Relaxed structures: F-43m SiGe(110) on Cc Cu2GeSe3(010)

2 cells of SiGe(110) on 1 of Cu2GeSe3(010), with [1-12] along [100]; the film is strained by +0.6% and −0.3% in the plane and +0.1% along its normal. The learned potential PET-MAD placed the film on the substrate, for up to three pairs of terminations. DFT then relaxed up to 6 Å on each side of the interface, with the rest of the substrate held and the rest of the film rigid, and the same atoms of each slab alone.

The strained slab of F-43m SiGe(110) alone (Ge24H4Si24), relaxed in r2SCAN+rVV10:
52
Lattice="6.7544 0 0 2.2289 6.4211 0 0 0 38.4" pbc="T T F"
Ge 4.484 0.924 7.697
Ge 2.221 4.135 7.697
Si 4.286 3.191 8.476
Si 8.777 6.401 8.476
Si 3.576 0.239 9.867
Ge 1.313 1.046 9.937
Si 1.313 3.449 9.867
Ge 5.805 4.257 9.937
Si 0.155 0.217 11.896
Ge 4.648 1.022 11.877
Si 4.647 3.428 11.896
Ge 2.385 4.233 11.877
Si 3.536 0.225 13.852
Ge 1.282 1.032 13.852
Si 1.274 3.435 13.852
Ge 5.774 4.243 13.852
Si 0.159 0.225 15.809
Ge 4.659 1.032 15.81
Si 4.651 3.435 15.809
Ge 2.397 4.243 15.81
Si 3.536 0.225 17.766
Ge 1.282 1.032 17.767
Si 1.274 3.435 17.766
Ge 5.774 4.243 17.767
Si 0.159 0.225 19.723
Ge 4.659 1.032 19.724
Si 4.651 3.435 19.723
Ge 2.397 4.243 19.724
Si 3.536 0.225 21.68
Ge 1.282 1.032 21.681
Si 1.274 3.435 21.68
Ge 5.774 4.243 21.681
Si 0.159 0.225 23.638
Ge 4.659 1.032 23.638
Si 4.651 3.435 23.638
Ge 2.397 4.243 23.638
Si 3.533 0.228 25.593
Ge 1.277 1.035 25.593
Si 1.27 3.438 25.593
Ge 5.768 4.246 25.593
Si 0.149 0.228 27.548
Ge 4.651 1.038 27.547
Si 4.641 3.438 27.548
Ge 2.388 4.249 27.547
Si 3.518 0.222 29.482
Ge 1.289 1.051 29.469
Si 1.255 3.433 29.482
Ge 5.781 4.262 29.469
H 0.559 0.539 30.722
H 4.24 0.722 30.691
H 5.051 3.75 30.722
H 1.977 3.932 30.691
